Relaxed structures: Fm-3m SrF2(110) on Pnma SrV2O6(001)

3 cells of SrF2(110) on 2 of SrV2O6(001), with [1-1-2] along [010]; the film is strained by +3.1% and −3.4% in the plane and +0.4% along its normal. The learned potential PET-MAD placed the film on the substrate, for up to three pairs of terminations. DFT then relaxed up to 6 Å on each side of the interface, with the rest of the substrate held and the rest of the film rigid, and the same atoms of each slab alone.

The interface (54 F, 72 O, 39 Sr and 24 V atoms), relaxed in r2SCAN+rVV10:
189
Lattice="7.2916 0 0 0 9.6631 0 0 0 50.4" pbc="T T F"
O 0.914 5.756 7.101
O 4.56 5.756 7.101
O 2.735 7.846 7.5
O 6.38 7.846 7.5
V 0.914 7.253 7.811
V 4.559 7.253 7.811
O 0.912 9.375 7.833
O 4.558 9.375 7.833
O 2.737 1.723 7.868
O 6.383 1.723 7.868
V 2.74 0.059 8.251
V 6.386 0.059 8.251
Sr 0.911 3.503 8.291
Sr 4.557 3.503 8.291
O 0.914 6.96 9.4
O 4.56 6.96 9.4
O 2.736 4.526 9.756
O 6.382 4.526 9.756
O 2.739 9.489 9.885
O 6.385 9.489 9.885
O 0.914 2.119 10.302
O 4.56 2.119 10.302
V 2.733 4.864 11.373
V 6.379 4.864 11.373
Sr 0.913 8.419 11.408
Sr 4.559 8.419 11.408
O 2.736 6.506 11.609
O 6.382 6.506 11.609
O 0.912 4.525 11.839
O 4.558 4.525 11.839
V 0.91 2.475 11.872
V 4.556 2.475 11.872
O 2.735 2.96 12.158
O 6.381 2.96 12.158
O 0.911 0.998 12.679
O 4.557 0.998 12.679
O 2.734 8.665 13.237
O 6.38 8.665 13.237
O 0.911 6.711 13.783
O 4.557 6.711 13.783
O 2.734 5.145 14.074
O 6.38 5.145 14.074
V 2.734 7.193 14.073
V 6.38 7.193 14.073
O 0.911 3.147 14.286
O 4.557 3.147 14.286
Sr 2.734 1.269 14.477
Sr 6.38 1.269 14.477
V 0.911 4.801 14.54
V 4.557 4.801 14.54
O 2.734 7.565 15.648
O 6.38 7.565 15.648
O 0.911 0.264 16.02
O 4.557 0.264 16.02
O 0.911 5.096 16.165
O 4.557 5.096 16.165
O 2.734 2.733 16.536
O 6.38 2.733 16.536
V 0.911 9.632 17.645
V 4.557 9.632 17.645
Sr 2.734 6.101 17.708
Sr 6.38 6.101 17.708
O 0.911 7.979 17.899
O 4.557 7.979 17.899
O 2.734 0.314 18.11
O 6.38 0.314 18.11
V 2.734 2.361 18.112
V 6.38 2.361 18.112
O 0.911 1.88 18.401
O 4.557 1.88 18.401
O 2.734 3.834 18.947
O 6.38 3.834 18.947
O 0.911 5.83 19.505
O 4.557 5.83 19.505
O 2.738 7.782 20.048
O 6.373 7.781 20.058
V 0.912 7.302 20.35
V 4.554 7.298 20.331
O 4.553 9.345 20.31
O 0.91 9.349 20.415
O 2.739 1.669 20.592
O 6.371 1.664 20.573
Sr 4.561 3.627 20.703
V 2.753 0.021 20.834
V 6.355 0.019 20.837
Sr 0.903 3.501 20.758
O 4.547 6.89 21.892
O 0.921 7.001 21.924
O 2.661 4.678 22.174
O 6.455 4.664 22.263
O 2.833 9.357 22.445
O 6.266 9.366 22.448
O 4.603 2.22 22.684
O 0.853 1.912 22.899
V 2.762 4.883 23.801
V 6.389 4.938 23.88
Sr 0.92 8.731 23.917
Sr 4.538 7.904 24.104
O 4.547 4.798 24.173
O 6.628 6.573 24.238
V 4.509 2.335 24.276
O 2.47 6.479 24.295
V 0.913 2.518 24.405
O 0.883 4.472 24.386
O 2.789 3.05 24.507
O 6.252 3.021 24.691
O 4.422 0.753 24.782
O 0.958 1.247 25.438
F 1.647 8.448 26.256
F 4.343 7.504 26.495
Sr 1.2 6.132 26.722
F 6.243 5.358 26.898
F 3.941 2.467 26.996
F 1.265 3.77 27.048
Sr 3.7 0.063 27.085
F 6.068 0.598 27.176
Sr 6.276 2.987 27.234
F 2.597 5.676 28.728
Sr 5.006 6.375 28.764
F 0.159 7.133 28.787
F 2.424 0.667 28.996
Sr 2.583 3.167 28.955
Sr 0.039 9.543 29.028
F 4.971 3.943 29.089
F 4.895 8.775 29.065
F 0.183 2.303 29.182
F 6.138 0.681 31.038
F 3.758 2.343 31.023
F 1.353 3.957 31.001
F 6.22 5.651 30.952
Sr 1.337 6.365 30.951
F 3.726 7.081 30.974
F 1.304 8.789 31.028
Sr 3.722 9.555 31.048
Sr 6.181 3.17 31.07
F 2.519 0.692 33.052
F 0.104 2.374 33.052
Sr 2.526 3.143 33.053
F 4.95 3.913 33.052
F 2.535 5.595 33.052
Sr 4.957 6.364 33.053
F 0.089 7.134 33.052
F 4.965 8.816 33.052
Sr 0.096 9.585 33.053
F 6.165 0.692 35.101
F 3.75 2.374 35.101
Sr 6.172 3.143 35.102
F 1.304 3.913 35.101
F 6.181 5.595 35.101
Sr 1.311 6.364 35.102
F 3.734 7.134 35.101
F 1.32 8.816 35.101
Sr 3.742 9.585 35.102
F 2.519 0.692 37.15
F 0.104 2.374 37.15
F 4.95 3.913 37.15
F 2.535 5.595 37.15
F 0.089 7.134 37.15
F 4.965 8.816 37.15
Sr 2.526 3.143 37.15
Sr 4.957 6.364 37.15
Sr 0.096 9.585 37.15
F 6.169 0.686 39.21
F 3.752 2.377 39.21
Sr 6.172 3.142 39.176
F 1.308 3.907 39.21
F 6.182 5.598 39.21
Sr 1.311 6.363 39.176
F 3.738 7.128 39.21
F 1.321 8.819 39.21
Sr 3.742 9.584 39.176
F 2.52 0.695 41.222
F 0.106 2.368 41.22
F 4.95 3.916 41.222
F 2.537 5.589 41.22
F 0.089 7.137 41.222
F 4.967 8.81 41.22
Sr 2.526 3.141 41.314
Sr 4.957 6.362 41.314
Sr 0.096 9.583 41.314
Sr 6.174 3.14 43.138
Sr 1.313 6.361 43.138
Sr 3.744 9.582 43.138
F 6.078 0.721 43.278
F 3.847 2.337 43.276
F 1.217 3.942 43.278
F 6.277 5.558 43.276
F 3.647 7.163 43.278
F 1.416 8.779 43.276

The strained slab of Fm-3m SrF2(110) alone (54 F and 27 Sr atoms), relaxed in r2SCAN+rVV10:
81
Lattice="7.2916 0 0 0 9.6631 0 0 0 30.24" pbc="T T F"
F 6.057 0.73 6.944
F 3.827 2.346 6.946
F 1.196 3.951 6.944
F 6.257 5.567 6.946
F 3.627 7.172 6.944
F 1.396 8.788 6.946
Sr 6.154 3.149 7.083
Sr 1.293 6.37 7.083
Sr 3.724 9.591 7.083
Sr 2.507 3.15 8.908
Sr 4.938 6.371 8.908
Sr 0.077 9.592 8.908
F 2.501 0.704 9
F 0.087 2.377 9.001
F 4.931 3.925 9
F 2.517 5.599 9.001
F 0.07 7.146 9
F 4.948 8.819 9.001
F 6.148 0.696 11.012
F 3.731 2.387 11.012
Sr 6.152 3.151 11.044
F 1.287 3.917 11.012
F 6.161 5.608 11.012
Sr 1.291 6.372 11.044
F 3.718 7.138 11.012
F 1.3 8.829 11.012
Sr 3.722 9.593 11.044
F 2.499 0.702 13.071
F 0.085 2.383 13.071
Sr 2.507 3.152 13.072
F 4.93 3.923 13.071
F 2.515 5.604 13.071
Sr 4.937 6.373 13.072
F 0.069 7.144 13.071
F 4.946 8.825 13.071
Sr 0.076 9.594 13.072
F 6.145 0.702 15.12
F 3.73 2.383 15.12
Sr 6.152 3.152 15.121
F 1.284 3.923 15.12
F 6.161 5.604 15.12
Sr 1.291 6.373 15.121
F 3.715 7.144 15.12
F 1.3 8.825 15.12
Sr 3.722 9.594 15.121
F 2.499 0.702 17.169
F 0.085 2.383 17.169
Sr 2.507 3.152 17.169
F 4.93 3.923 17.169
F 2.515 5.604 17.169
Sr 4.937 6.373 17.169
F 0.069 7.144 17.169
F 4.946 8.825 17.169
Sr 0.076 9.594 17.169
F 6.149 0.695 19.229
F 3.732 2.386 19.229
Sr 6.152 3.151 19.195
F 1.288 3.916 19.229
F 6.162 5.607 19.229
Sr 1.291 6.372 19.195
F 3.718 7.138 19.229
F 1.301 8.828 19.229
Sr 3.722 9.593 19.195
F 2.5 0.704 21.241
F 0.086 2.377 21.238
F 4.93 3.925 21.241
F 2.517 5.599 21.238
F 0.069 7.146 21.241
F 4.947 8.819 21.238
Sr 2.507 3.15 21.332
Sr 4.937 6.371 21.332
Sr 0.076 9.592 21.332
Sr 6.154 3.149 23.157
Sr 1.293 6.37 23.157
Sr 3.724 9.591 23.157
F 6.058 0.73 23.296
F 3.827 2.346 23.294
F 1.197 3.951 23.296
F 6.258 5.567 23.294
F 3.627 7.173 23.296
F 1.397 8.788 23.294
